Relaxed surfaces of Ti2CO (P4/mmm)

Miller indices refer to the conventional cell with roughly a = 3.0 Å, c = 4.3 Å. A slab's termination, or an adsorbate's site, needn't be the most stable one. Unless it was free, the lattice is the bulk crystal's, which may come from another functional.

A (001) slab with TiO beyond the crystal's formula (C3O4Ti7), relaxed in r2SCAN:
14
Lattice="3.0311 0 0 0 3.0311 0 0 0 27.5593" pbc="T T F"
O 0 0 7.258
Ti 1.516 1.516 7.511
Ti 0 0 9.516
C 1.516 1.516 9.482
O 0 0 11.644
Ti 1.516 1.516 11.601
Ti 0 0 13.78
C 1.516 1.516 13.78
O 0 0 15.915
Ti 1.516 1.516 15.958
Ti 0 0 18.043
C 1.516 1.516 18.077
Ti 1.516 1.516 20.048
O 0 0 20.301

A (001) slab with Ti6O4 beyond the crystal's formula (C4O8Ti14), relaxed in r2SCAN:
26
Lattice="3.0311 0 0 0 6.0621 0 0 0 27.5593" pbc="T T F"
O 0 0.012 7.33
O 0 3.019 7.33
Ti 1.516 1.516 7.576
Ti 1.516 4.547 7.663
Ti 0 0.029 9.549
C 1.516 1.516 9.545
Ti 0 3.002 9.549
Ti 1.516 1.516 11.612
O 0 0.005 11.67
O 0 3.026 11.67
Ti 1.516 4.547 11.655
C 1.516 1.516 13.78
Ti 0 3.035 13.78
C 1.516 4.547 13.78
Ti 0 6.059 13.78
O 0 0.005 15.889
Ti 1.516 1.516 15.947
O 0 3.026 15.889
Ti 1.516 4.547 15.904
Ti 0 0.029 18.01
C 1.516 1.516 18.014
Ti 0 3.002 18.01
Ti 1.516 4.547 19.896
Ti 1.516 1.516 19.983
O 0 0.012 20.229
O 0 3.019 20.229
